Relaxed surfaces of ZrNb3Fe8 (I-42d)

Miller indices refer to the conventional cell with roughly a = 7.0 Å, c = 13.9 Å. A slab's termination, or an adsorbate's site, needn't be the most stable one. Unless it was free, the lattice is the bulk crystal's, which may come from another functional.

A (112) slab (48 Fe, 18 Nb and 6 Zr atoms, net moment 106.4 μB), relaxed in r2SCAN with the first 24 atoms held:
72
Lattice="8.5063 0 0 0 9.8315 0 0 0 25.5368" pbc="T T F"
Fe 0.693 1.231 11.527
Fe 4.947 1.227 11.527
Fe 2.824 2.462 11.516
Fe 0.704 3.684 11.512
Fe 4.947 3.685 11.521
Fe 7.072 4.925 11.518
Fe 0.698 6.143 11.515
Fe 4.951 6.146 11.515
Fe 2.819 7.364 11.518
Fe 0.694 8.604 11.521
Fe 4.958 8.605 11.512
Fe 7.077 9.828 11.516
Nb 2.852 4.862 12.978
Nb 7.105 7.427 12.978
Nb 2.79 0.054 13.066
Nb 7.043 2.404 13.066
Fe 5.655 0.004 13.525
Fe 1.402 2.454 13.525
Fe 5.654 4.906 13.52
Fe 1.401 7.383 13.52
Nb 8.49 0 14.025
Nb 4.237 2.458 14.025
Zr 8.49 4.916 14.025
Zr 4.237 7.374 14.025
Fe 1.421 0.001 7.568
Fe 3.537 1.215 7.572
Fe 7.79 1.243 7.572
Fe 5.674 2.457 7.568
Fe 3.54 3.711 7.579
Fe 7.772 3.685 7.568
Fe 1.42 4.915 7.575
Fe 3.517 6.138 7.575
Fe 7.77 6.151 7.575
Fe 5.673 7.374 7.575
Fe 3.519 8.604 7.568
Fe 7.793 8.579 7.579
Nb 1.439 2.51 8.895
Nb 5.633 4.964 8.94
Nb 1.38 7.325 8.94
Nb 5.692 9.779 8.895
Fe 4.243 2.467 9.518
Fe 8.493 4.92 9.526
Fe 4.239 7.369 9.526
Fe 8.496 9.823 9.518
Zr 7.078 2.46 10.031
Nb 2.823 4.927 10.025
Nb 7.077 7.362 10.025
Zr 2.824 9.829 10.031
Fe 4.233 0.001 15.55
Fe 2.105 1.232 15.545
Fe 6.358 1.226 15.545
Fe 8.486 2.457 15.55
Fe 2.111 3.689 15.541
Fe 6.359 3.687 15.519
Fe 4.229 4.916 15.506
Fe 2.117 6.133 15.522
Fe 6.37 6.157 15.522
Fe 8.482 7.373 15.506
Fe 2.106 8.602 15.519
Fe 6.364 8.6 15.541
Nb 4.238 2.487 16.891
Nb 8.491 9.803 16.891
Nb 8.48 4.955 17.016
Nb 4.227 7.334 17.016
Fe 7.064 2.503 17.571
Fe 2.794 4.943 17.6
Fe 7.047 7.346 17.6
Fe 2.811 9.786 17.571
Nb 5.61 4.92 17.783
Nb 1.357 7.369 17.783
Zr 5.664 0.014 17.991
Zr 1.411 2.444 17.991

A (112) slab (48 Fe, 18 Nb and 6 Zr atoms, net moment 104 μB), relaxed in r2SCAN with the first 24 atoms held:
72
Lattice="8.5063 0 0 0 9.8315 0 0 0 25.5844" pbc="T T F"
Nb 0.027 4.862 11.512
Nb 4.28 7.427 11.512
Nb 8.471 0.054 11.599
Nb 4.218 2.404 11.599
Fe 2.83 0.004 12.058
Fe 7.083 2.454 12.058
Fe 2.829 4.906 12.053
Fe 7.082 7.383 12.053
Nb 5.666 0 12.558
Nb 1.412 2.458 12.558
Zr 5.666 4.916 12.558
Zr 1.412 7.374 12.558
Fe 1.406 0.01 14.063
Fe 3.539 1.227 14.06
Fe 7.792 1.231 14.06
Fe 5.659 2.448 14.063
Fe 3.535 3.688 14.066
Fe 7.798 3.689 14.057
Fe 1.411 4.912 14.062
Fe 3.534 6.147 14.073
Fe 7.787 6.142 14.073
Fe 5.665 7.377 14.062
Fe 3.545 8.6 14.057
Fe 7.788 8.601 14.066
Nb 7.142 2.633 7.783
Nb 2.788 5.09 7.779
Nb 7.041 7.199 7.779
Nb 2.889 9.657 7.783
Fe 1.41 2.507 7.967
Fe 5.65 4.94 7.976
Fe 1.396 7.349 7.976
Fe 5.664 9.782 7.967
Zr 4.215 2.466 8.504
Zr 8.468 9.823 8.504
Nb 0.033 4.919 8.657
Nb 4.286 7.37 8.657
Fe 2.111 1.225 10.048
Fe 6.364 1.232 10.048
Fe 4.264 0.012 10.066
Fe 0.01 2.446 10.066
Fe 2.129 3.67 10.06
Fe 6.368 3.685 10.062
Fe 4.254 4.912 10.065
Fe 6.387 6.129 10.074
Fe 2.133 6.16 10.074
Fe 0.001 7.378 10.065
Fe 2.115 8.604 10.062
Fe 6.382 8.619 10.06
Nb 1.433 2.5 15.519
Nb 5.686 9.789 15.519
Nb 5.634 4.963 15.586
Nb 1.381 7.327 15.586
Fe 8.492 4.915 16.048
Fe 4.238 7.374 16.048
Fe 4.244 2.461 16.054
Fe 8.497 9.829 16.054
Nb 2.816 4.928 16.629
Nb 7.069 7.361 16.629
Zr 7.08 2.463 16.661
Zr 2.827 9.826 16.661
Fe 0.708 1.245 18.019
Fe 4.961 1.212 18.019
Fe 2.806 2.489 17.993
Fe 0.728 3.696 18.003
Fe 4.931 3.727 17.995
Fe 7.059 4.95 18.008
Fe 4.953 6.137 17.995
Fe 0.7 6.152 17.995
Fe 2.806 7.34 18.008
Fe 0.678 8.562 17.995
Fe 4.981 8.594 18.003
Fe 7.059 9.801 17.993

A (110) slab (48 Fe, 18 Nb and 6 Zr atoms, net moment 103.6 μB), relaxed in r2SCAN with the first 24 atoms held:
72
Lattice="8.5063 0 0 -2.8248 8.0236 0 0 0 28.5742" pbc="T T F"
Nb 4.226 2.965 12.416
Nb 4.253 0 12.469
Fe 0.006 1.504 12.479
Fe 1.424 3.506 12.46
Zr -1.412 4.012 12.469
Fe 2.842 5.515 12.466
Nb -1.377 7.064 12.523
Fe 4.264 7.524 12.473
Fe 2.127 1.501 13.7
Fe 6.38 1.501 13.697
Fe 0.719 5.526 13.701
Fe 4.972 5.526 13.696
Nb 0 0 14.927
Fe 4.259 1.504 14.918
Fe 5.677 3.506 14.937
Zr 2.841 4.012 14.927
Fe -1.411 5.515 14.931
Nb 2.876 7.064 14.874
Fe 0.011 7.524 14.924
Nb -0.027 2.965 14.981
Fe 2.12 1.499 16.158
Fe 6.384 1.507 16.158
Fe 0.708 5.51 16.154
Fe 4.972 5.519 16.154
Zr 4.179 0.031 7.54
Fe 0.03 1.471 7.61
Fe 1.453 3.496 7.636
Fe 4.225 7.499 7.638
Nb -1.322 3.919 7.672
Fe 2.838 5.552 7.655
Nb -1.53 6.719 7.734
Nb 4.306 3.202 7.799
Fe 2.164 1.472 8.737
Fe 6.341 1.507 8.721
Fe 0.702 5.539 8.733
Fe 4.98 5.495 8.766
Zr 8.485 0.019 10.028
Fe 4.254 1.487 10.012
Nb 0.033 3.059 9.966
Fe 5.688 3.497 10.035
Nb 2.827 4.019 10.037
Fe -1.397 5.508 10.043
Nb 2.796 6.986 10.039
Fe 0.02 7.512 10.018
Fe 2.134 1.499 11.244
Fe 6.366 1.494 11.247
Fe 0.719 5.528 11.253
Fe 4.966 5.513 11.263
Zr 4.238 0.004 17.362
Fe 0.002 1.49 17.398
Nb 4.329 3.041 17.383
Fe 1.418 3.505 17.388
Nb 7.086 4.022 17.365
Fe 2.852 5.517 17.387
Nb -1.452 6.983 17.352
Fe 4.273 7.52 17.394
Fe 2.116 1.486 18.644
Fe 6.381 1.51 18.627
Fe 0.702 5.518 18.627
Fe 4.999 5.524 18.642
Nb -0.071 3.048 19.734
Nb 2.872 3.992 19.709
Nb 2.821 7.04 19.793
Fe 4.244 1.521 19.864
Fe 5.663 3.509 19.865
Fe -1.391 5.482 19.889
Fe 0.053 7.514 19.895
Zr -2.753 7.972 19.94
Fe 6.428 1.429 20.993
Fe 2.01 1.823 21
Fe 0.992 5.321 20.999
Fe 4.637 5.522 21.019

A (101) slab (64 Fe, 24 Nb and 8 Zr atoms, net moment 138.5 μB), relaxed in r2SCAN with the first 34 atoms held:
96
Lattice="8.5063 0 0 -2.8248 12.69 0 0 0 27.4324" pbc="T T F"
Fe 2.127 3.813 11.772
Fe 6.38 3.81 11.77
Fe 0.714 10.155 11.77
Fe 4.967 10.158 11.772
Nb 0.027 1.892 12.094
Nb 2.868 8.237 12.094
Fe 2.829 1.584 12.542
Fe -0.006 4.754 12.545
Fe 5.67 7.929 12.542
Fe 2.835 11.099 12.545
Zr 5.666 1.272 12.939
Zr 0 7.617 12.939
Fe 2.133 5.719 13.325
Fe 6.376 5.713 13.331
Fe 0.71 12.058 13.331
Fe 4.974 12.064 13.325
Nb 4.28 3.879 13.716
Nb -1.385 10.224 13.716
Fe 1.411 0.319 14.101
Fe 7.082 3.503 14.108
Fe 4.252 6.664 14.101
Fe 1.417 9.848 14.108
Zr 1.412 3.176 14.493
Zr 4.253 9.521 14.493
Fe 3.534 1.268 14.891
Fe 7.787 1.265 14.888
Fe 2.122 7.61 14.888
Fe 6.375 7.613 14.891
Nb -0.035 5.728 15.338
Nb 2.806 12.073 15.338
Fe 5.665 2.228 15.66
Fe 2.83 5.399 15.662
Fe -0.001 8.573 15.66
Fe 5.671 11.744 15.662
Nb 1.543 8.758 7.836
Fe 1.498 2.532 8.02
Fe 7.118 5.31 8.002
Fe 4.247 8.816 8.03
Fe 1.45 11.701 8.026
Zr 4.311 1.913 8.287
Zr -1.433 8.223 8.274
Fe 2.138 0.008 8.68
Fe 0.683 6.277 8.68
Fe 4.953 6.334 8.663
Fe 3.546 12.618 8.691
Nb 5.69 10.836 9.228
Nb 2.833 4.503 9.251
Fe 0.014 0.975 9.413
Fe 5.629 4.149 9.443
Fe 2.845 7.287 9.434
Fe -0.026 10.466 9.384
Nb -0.082 3.78 9.816
Nb 2.808 10.18 9.879
Fe 2.138 1.903 10.203
Fe 6.378 1.912 10.175
Fe 0.698 8.234 10.233
Fe 4.974 8.245 10.206
Nb 7.022 6.299 10.613
Nb 1.366 12.651 10.621
Fe 4.251 2.86 10.999
Fe 1.395 6.028 10.998
Fe -1.419 9.207 10.989
Fe 4.264 12.395 10.989
Nb 4.264 5.726 11.431
Nb -1.392 12.064 11.408
Nb 5.651 5.103 16.027
Nb 0.003 11.432 16.002
Fe 3.535 3.173 16.442
Fe 7.802 3.161 16.433
Fe -2.12 9.526 16.438
Fe 2.139 9.536 16.443
Nb 1.418 1.193 16.809
Nb 4.264 7.546 16.822
Fe 4.242 0.954 17.23
Fe 1.4 4.114 17.199
Fe -1.446 7.31 17.219
Fe 4.261 10.473 17.258
Nb 7.129 0.554 17.613
Nb 1.44 6.993 17.557
Fe -0.744 5.084 17.993
Fe 3.54 5.063 18.043
Fe -2.074 11.403 17.993
Fe 2.14 11.445 18.014
Nb 5.711 3.199 18.178
Nb 0.019 9.558 18.22
Fe 2.783 9.154 18.741
Fe -0.045 2.799 18.753
Fe 5.663 6.026 18.774
Fe -0.004 12.371 18.752
Zr 2.813 2.533 19.142
Zr 5.64 8.919 19.158
Fe 0.634 0.617 19.432
Fe 5.172 0.864 19.405
Fe 3.496 6.972 19.403
Fe -0.623 7.169 19.433
Nb 1.173 5.142 19.582

A (114) slab (64 Fe, 24 Nb and 8 Zr atoms, net moment 140.4 μB), relaxed in r2SCAN with the first 36 atoms held:
96
Lattice="9.8315 0 0 4.9157 12.0354 0 0 0 25.6665" pbc="T T F"
Fe 4.925 1.487 11.043
Fe 9.828 1.486 11.048
Nb 2.404 3.036 11.016
Fe 7.37 7.507 11.046
Fe 12.299 7.501 11.046
Zr 7.374 12.018 11.047
Nb 12.289 12.018 11.047
Nb 7.427 2.948 11.078
Fe 6.146 9.507 11.758
Fe 8.605 9.504 11.764
Fe 11.058 9.52 11.753
Fe 13.517 9.513 11.754
Nb 4.969 7.046 12.434
Zr 4.916 3.993 12.465
Nb 9.831 3.993 12.465
Fe 2.448 5.497 12.461
Fe 7.377 5.496 12.466
Nb 9.778 6.958 12.496
Fe 4.906 11.511 12.463
Fe 9.835 11.516 12.464
Fe 1.231 1.494 13.171
Fe 3.684 1.479 13.182
Fe 6.143 1.482 13.176
Fe 8.604 1.488 13.171
Fe 2.454 3.491 13.882
Fe 7.383 3.486 13.881
Nb 7.374 8.003 13.882
Zr 12.289 8.003 13.882
Fe 4.925 9.507 13.878
Fe 9.828 9.506 13.883
Nb 7.427 10.968 13.913
Nb 12.236 11.055 13.852
Fe 3.689 5.489 14.6
Fe 6.142 5.504 14.589
Fe 8.601 5.497 14.589
Fe 11.062 5.492 14.593
Fe 8.605 9.425 7.644
Fe 11.077 9.393 7.596
Fe 13.476 9.362 7.587
Fe 6.047 9.424 7.716
Fe 4.886 5.562 8.146
Zr 7.359 3.917 8.162
Fe 9.864 5.544 8.201
Fe 7.355 11.541 8.186
Fe 12.303 11.522 8.18
Nb 2.463 3.993 8.407
Nb 7.245 6.999 8.436
Nb 12.409 6.972 8.4
Fe 1.254 1.498 8.914
Fe 3.655 1.493 8.909
Fe 6.178 1.468 8.957
Fe 8.572 1.479 8.956
Nb 4.855 11.089 9.495
Nb 9.879 11.105 9.473
Fe 4.921 3.48 9.581
Fe 9.816 3.488 9.578
Zr 9.839 7.997 9.642
Fe 12.285 9.55 9.643
Fe 7.374 9.553 9.636
Nb 4.9 8.05 9.688
Fe 6.147 5.479 10.329
Fe 8.591 5.467 10.331
Fe 3.709 5.505 10.362
Fe 11.051 5.494 10.359
Nb 9.832 12.01 15.241
Fe 2.452 1.473 15.297
Fe 7.375 1.496 15.316
Nb 4.893 2.941 15.316
Nb 9.851 3.023 15.259
Fe 4.911 7.499 15.294
Fe 9.828 7.497 15.326
Zr 4.911 12.018 15.279
Fe 6.156 9.507 15.964
Fe 8.608 9.51 16
Fe 11.058 9.509 16.007
Fe 13.493 9.503 15.976
Nb 7.308 7.109 16.568
Nb 2.468 3.951 16.677
Fe 9.885 5.512 16.745
Nb 12.367 7.001 16.68
Zr 7.376 4.025 16.82
Fe 4.885 5.512 16.772
Fe 7.377 11.497 16.754
Fe 12.28 11.514 16.76
Fe 1.216 1.464 17.417
Fe 3.7 1.485 17.386
Fe 6.098 1.504 17.394
Fe 8.645 1.483 17.428
Nb 9.82 11.044 17.877
Fe 4.811 3.508 18.048
Fe 9.941 3.504 18.015
Nb 4.921 8.079 17.97
Nb 4.924 10.766 17.984
Zr 9.812 7.951 18.07
Fe 12.264 9.437 18.152
Fe 7.391 9.462 18.161

A (103) slab (48 Fe, 18 Nb and 6 Zr atoms, net moment 102.7 μB), relaxed in r2SCAN with the first 27 atoms held:
72
Lattice="6.9519 0 0 -3.4759 12.5273 0 0 0 26.3159" pbc="T T F"
Fe 2.608 4.085 11.11
Fe 0.873 10.346 11.111
Nb 5.138 5.286 11.352
Fe 0.873 0.225 11.594
Fe 2.608 6.487 11.595
Zr 0 7.694 11.834
Fe 4.344 2.632 12.077
Fe 2.615 8.901 12.069
Nb -1.738 10.166 12.274
Fe 0.874 5.038 12.564
Fe 2.603 11.308 12.555
Nb 0 12.511 12.797
Fe 6.078 1.179 13.04
Fe 4.337 7.445 13.038
Nb 1.814 2.392 13.279
Fe -0.874 3.605 13.518
Fe 0.861 9.866 13.519
Nb 3.476 4.801 13.76
Fe -0.873 6.004 14.002
Fe -2.602 12.274 13.994
Nb 1.738 7.146 14.284
Fe 4.344 2.153 14.48
Fe -0.861 8.411 14.488
Zr 3.476 9.618 14.723
Fe 0.873 4.559 14.963
Fe -0.868 10.825 14.962
Nb 1.662 12.026 15.205
Fe 1.22 6.007 7.826
Nb -1.709 10.85 7.859
Fe 2.665 12.231 7.892
Zr 3.525 0.868 7.999
Fe 6.143 2.119 8.261
Fe 4.124 8.39 8.282
Nb 1.799 3.445 8.619
Fe -0.848 4.578 8.693
Fe 0.918 10.796 8.719
Fe 0.923 0.702 9.138
Nb 3.563 5.806 9.053
Fe -0.831 6.981 9.116
Fe 4.324 3.128 9.54
Nb 1.751 8.222 9.468
Fe -0.856 9.359 9.647
Nb 3.459 10.623 9.942
Fe 0.865 5.537 10.123
Fe -0.854 11.788 10.176
Nb 5.178 0.428 10.46
Fe 2.638 1.666 10.625
Fe 4.361 7.946 10.618
Zr -0.037 2.857 10.884
Fe 2.619 0.706 15.438
Fe 4.343 6.963 15.458
Zr -0.045 1.918 15.656
Fe 2.627 3.117 15.921
Fe 0.88 9.357 15.947
Nb 5.19 4.366 16.104
Fe 2.611 5.525 16.437
Fe -2.607 11.782 16.423
Nb 0.061 6.664 16.641
Fe 2.593 7.924 16.946
Fe 4.305 1.673 17.015
Nb -1.746 9.116 17.072
Fe 0.877 4.039 17.368
Fe 2.631 10.337 17.423
Nb 0.09 11.52 17.506
Fe 6.119 0.218 17.839
Fe 4.458 6.537 17.83
Nb 1.802 1.345 17.922
Fe 6.082 2.694 18.304
Fe 0.589 8.9 18.261
Zr 3.432 4.008 18.527
Fe -0.821 5.101 18.667
Fe -2.26 11.278 18.722

A (213) slab (64 Fe, 24 Nb and 8 Zr atoms, net moment 137 μB), relaxed in r2SCAN with the first 36 atoms held:
96
Lattice="8.5063 0 0 2.8408 15.2831 0 0 0 25.0966" pbc="T T F"
Fe 6.386 12.649 10.711
Fe 10.629 12.647 10.72
Zr 5.666 3.69 10.878
Fe 7.082 6.204 11.039
Fe 4.247 13.844 11.042
Nb 8.471 8.737 11.257
Fe 6.38 15.02 11.359
Fe 10.633 15.023 11.36
Zr 1.412 6.062 11.524
Fe 5.659 0.915 11.682
Fe 2.83 8.568 11.687
Nb 4.218 11.005 11.874
Fe 3.535 2.11 12.011
Fe 7.798 2.113 12.002
Nb 5.666 8.434 12.169
Fe 1.411 3.292 12.328
Fe 7.083 10.933 12.33
Nb 8.533 13.4 12.435
Fe 3.534 4.481 12.663
Fe 7.787 4.476 12.661
Nb 9.919 10.805 12.814
Fe 5.665 5.671 12.975
Fe 2.829 13.3 12.969
Nb 1.439 0.592 13.108
Fe 3.545 6.852 13.292
Fe 7.788 6.851 13.3
Zr 5.666 13.177 13.459
Fe 4.242 0.407 13.619
Fe 9.913 8.048 13.623
Nb 5.631 2.941 13.838
Fe 3.539 9.224 13.94
Fe 7.792 9.227 13.941
Zr 7.078 0.266 14.104
Fe 8.495 2.772 14.268
Fe 5.659 10.401 14.263
Nb 1.377 5.209 14.455
Fe 2.129 0.774 7.628
Fe 6.207 0.505 7.745
Fe 5.898 9.761 7.836
Fe 8.497 1.898 7.866
Nb 4.335 7.118 7.992
Fe 2.106 3.138 8.149
Fe 6.322 3.104 8.112
Zr 8.647 9.446 8.268
Nb 7.175 12.142 8.268
Fe 9.88 12.167 8.417
Fe 4.265 4.367 8.512
Fe 6.368 5.517 8.785
Fe 2.169 5.579 8.786
Nb 2.859 14.551 8.791
Zr 4.173 11.782 8.868
Fe 8.532 6.755 9.128
Fe 5.685 14.34 9.056
Nb 4.161 1.556 9.261
Fe 2.156 7.898 9.434
Fe 6.436 7.927 9.425
Fe 7.061 1.458 9.726
Nb 8.512 4.005 9.678
Fe 4.285 9.111 9.749
Nb 8.493 14.242 9.721
Fe 2.127 10.273 10.044
Fe 6.402 10.272 10.103
Nb 1.403 1.368 10.262
Fe 2.82 3.823 10.386
Fe 8.527 11.439 10.407
Nb 4.289 6.374 10.62
Fe 3.544 11.612 14.564
Fe 7.796 11.604 14.594
Nb 2.819 2.628 14.684
Fe 4.225 5.144 14.902
Fe 9.907 12.793 14.871
Nb 5.695 7.622 15.032
Fe 3.545 13.979 15.191
Fe 7.779 13.971 15.284
Nb 7.068 4.928 15.52
Nb 9.968 10.13 15.541
Fe 8.52 7.508 15.569
Fe 5.663 15.129 15.569
Fe 0.669 1.024 15.898
Fe 4.949 1.055 15.9
Zr 2.808 7.423 16.124
Fe 7.044 2.176 16.239
Fe 4.321 9.961 16.221
Nb 5.701 12.481 16.348
Fe 0.694 3.385 16.514
Fe 4.903 3.372 16.502
Fe 2.752 4.569 16.732
Zr 7.18 9.789 16.654
Fe 8.522 12.265 16.901
Nb 9.926 14.637 16.891
Fe 4.851 5.765 17.101
Fe 9.188 5.765 17.098
Nb 2.838 12.121 17.101
Fe 6.943 6.953 17.17
Nb 2.728 1.747 17.311
Fe 4.1 14.382 17.486

A (211) slab (64 Fe, 24 Nb and 8 Zr atoms, net moment 138.8 μB), relaxed in r2SCAN with the first 36 atoms held:
96
Lattice="8.5063 0 0 -0.016 13.0006 0 0 0 26.9501" pbc="T T F"
Zr 7.078 6.499 11.292
Fe 1.413 0.465 11.479
Fe 1.408 6.963 11.492
Nb 4.21 7.447 11.738
Fe 0.702 4.639 11.859
Fe 4.945 4.647 11.861
Zr 5.666 1.855 12.051
Fe 8.502 2.327 12.233
Fe -0.01 8.823 12.232
Nb 2.798 2.844 12.397
Fe 3.528 12.99 12.614
Fe 7.781 12.988 12.618
Nb 4.237 10.212 12.809
Fe 7.084 4.173 13.008
Fe 7.073 10.677 12.995
Nb 1.431 11.121 13.122
Fe 2.115 8.352 13.378
Fe 6.357 8.36 13.382
Nb 2.825 5.569 13.568
Fe 5.66 6.031 13.76
Fe 5.651 12.533 13.761
Nb 0.019 6.437 13.98
Fe 0.698 3.714 14.139
Fe 4.951 3.715 14.136
Zr 1.412 0.926 14.326
Fe 4.249 1.39 14.526
Fe 4.238 7.893 14.513
Nb 7.051 1.875 14.772
Fe 3.527 12.067 14.892
Fe 7.77 12.075 14.895
Zr 8.49 9.283 15.085
Fe 2.831 3.251 15.265
Fe 2.82 9.755 15.267
Nb 5.623 10.272 15.431
Fe 6.368 7.418 15.648
Fe 2.115 7.416 15.652
Nb 5.804 3.579 7.79
Fe 0.033 4.102 7.816
Fe -0.003 10.685 7.8
Fe 7.859 1.832 8.086
Fe 3.425 1.901 8.104
Nb 2.876 4.485 8.156
Zr 4.234 12.044 8.224
Fe 7.094 6.011 8.444
Fe 7.075 12.497 8.516
Fe 2.064 10.248 8.836
Nb 1.337 12.926 8.783
Fe 6.361 10.244 8.865
Zr 2.822 7.473 8.977
Fe 5.65 1.353 9.181
Fe 5.651 7.878 9.248
Nb 8.447 8.499 9.448
Fe 0.708 5.612 9.521
Fe 4.942 5.562 9.508
Nb 1.388 2.76 9.81
Fe 4.233 9.746 9.939
Fe 4.252 3.225 10.014
Nb 7.123 3.698 10.16
Fe 3.527 0.904 10.329
Fe 7.776 0.928 10.351
Nb 8.453 11.169 10.605
Fe 2.827 5.121 10.726
Fe 2.819 11.603 10.722
Nb 5.638 12.008 10.952
Fe 2.116 9.284 11.096
Fe 6.343 9.282 11.117
Nb 7.077 4.636 15.773
Fe 1.432 5.099 16.039
Fe 1.402 11.612 16.03
Nb 4.274 5.544 16.156
Fe 0.708 2.785 16.424
Fe 4.952 2.784 16.411
Nb 5.652 12.998 16.548
Fe 8.496 0.488 16.771
Fe -0.006 6.956 16.831
Nb 2.886 0.914 16.963
Fe 3.557 11.138 17.179
Fe 7.759 11.164 17.16
Zr 4.294 8.35 17.455
Fe 7.082 2.339 17.571
Fe 7.107 8.834 17.583
Nb 1.378 9.297 17.694
Fe 2.126 6.497 17.947
Fe 6.373 6.45 17.892
Zr 2.856 3.703 18.175
Fe 5.646 4.196 18.251
Nb 8.415 4.599 18.252
Fe 5.671 10.71 18.342
Fe 4.979 1.818 18.668
Nb 1.388 12.16 18.669
Fe 0.669 1.823 18.752
Nb 7 0.042 19.014
Fe 4.251 5.991 18.969
Fe 4.214 12.567 19.029
Fe 3.199 10.276 19.369
Fe 8.063 10.419 19.392

A (105) slab (64 Fe, 24 Nb and 8 Zr atoms, net moment 140.1 μB), relaxed in r2SCAN with the first 38 atoms held:
96
Lattice="6.9519 0 0 -3.4759 18.7149 0 0 0 25.3141" pbc="T T F"
Fe 4.337 1.126 10.725
Fe 2.608 10.474 10.725
Nb 1.738 17.021 10.913
Fe -0.874 4.982 11.046
Fe 0.873 14.35 11.046
Zr 0 11.606 11.208
Fe 0.874 8.857 11.375
Fe -0.861 18.217 11.374
Nb 1.814 6.12 11.53
Fe 0.874 3.384 11.685
Fe 2.615 12.738 11.686
Zr 0 0.635 11.852
Fe -0.874 7.258 12.013
Fe -2.603 16.605 12.014
Nb -1.738 13.934 12.146
Fe 2.608 1.767 12.334
Fe 4.337 11.115 12.334
Nb 3.476 8.378 12.497
Fe 4.344 5.639 12.657
Fe 2.603 14.994 12.657
Nb 5.138 2.892 12.819
Fe 4.344 0.146 12.982
Fe -0.873 9.506 12.981
Nb 0 16.122 13.142
Fe 2.608 4.018 13.304
Fe 0.861 13.385 13.304
Nb 1.738 10.566 13.492
Fe 0.873 7.894 13.625
Fe 2.602 17.241 13.625
Zr 0 5.15 13.786
Fe 0.874 2.401 13.954
Fe -0.861 11.761 13.953
Nb -1.662 18.379 14.109
Fe 2.615 6.283 14.265
Fe -2.602 15.643 14.264
Zr 3.476 12.894 14.431
Fe 6.078 0.802 14.592
Fe 4.349 10.149 14.593
Fe -0.987 9.231 7.576
Fe 2.63 3.636 7.916
Fe 4.085 12.928 7.855
Nb -1.735 15.43 7.993
Fe 4.369 7.565 8.131
Nb 3.528 10.249 8.202
Fe 2.654 16.894 8.25
Fe -0.883 11.463 8.446
Fe 4.308 2.096 8.489
Nb 5.063 4.727 8.54
Zr 0.023 18.031 8.614
Fe 2.638 5.899 8.841
Fe 0.919 15.293 8.787
Nb 1.788 12.622 9.046
Fe 6.099 0.458 9.119
Fe 0.856 9.884 9.076
Zr 0.058 7.119 9.185
Fe 0.858 4.362 9.411
Fe -0.864 13.691 9.417
Nb 1.769 1.704 9.655
Fe 2.615 8.221 9.74
Fe -2.581 17.586 9.699
Nb 3.456 14.848 9.961
Fe 6.088 2.727 10.062
Fe 4.355 12.09 10.086
Nb 5.201 9.332 10.284
Fe 4.366 6.616 10.396
Fe -0.85 15.967 10.418
Nb 3.451 3.881 10.642
Nb 5.192 7.451 14.705
Fe 4.352 4.687 14.937
Fe -0.878 14.027 14.867
Nb 3.441 1.914 15.026
Fe 0.878 17.875 15.243
Fe 2.607 8.534 15.265
Nb 1.736 15.191 15.393
Fe 6.084 3.079 15.608
Fe 0.863 12.389 15.557
Nb 0.04 9.607 15.701
Nb 1.781 4.139 15.942
Fe 0.866 6.889 15.885
Fe -0.892 16.268 15.888
Fe 0.912 1.447 16.206
Fe 2.582 10.762 16.251
Fe -0.874 5.353 16.549
Fe -2.65 14.608 16.519
Zr 3.58 17.421 16.458
Nb -1.768 11.899 16.61
Fe 4.435 9.221 16.827
Fe -0.798 18.573 16.832
Nb 5.101 0.994 16.979
Zr 3.45 6.536 17.027
Fe 4.145 3.727 17.105
Fe 2.51 13.043 17.171
Nb -0.157 14.06 17.346
Fe 0.933 16.73 17.329
Fe -0.848 7.639 17.371
Fe 0.561 11.326 17.691
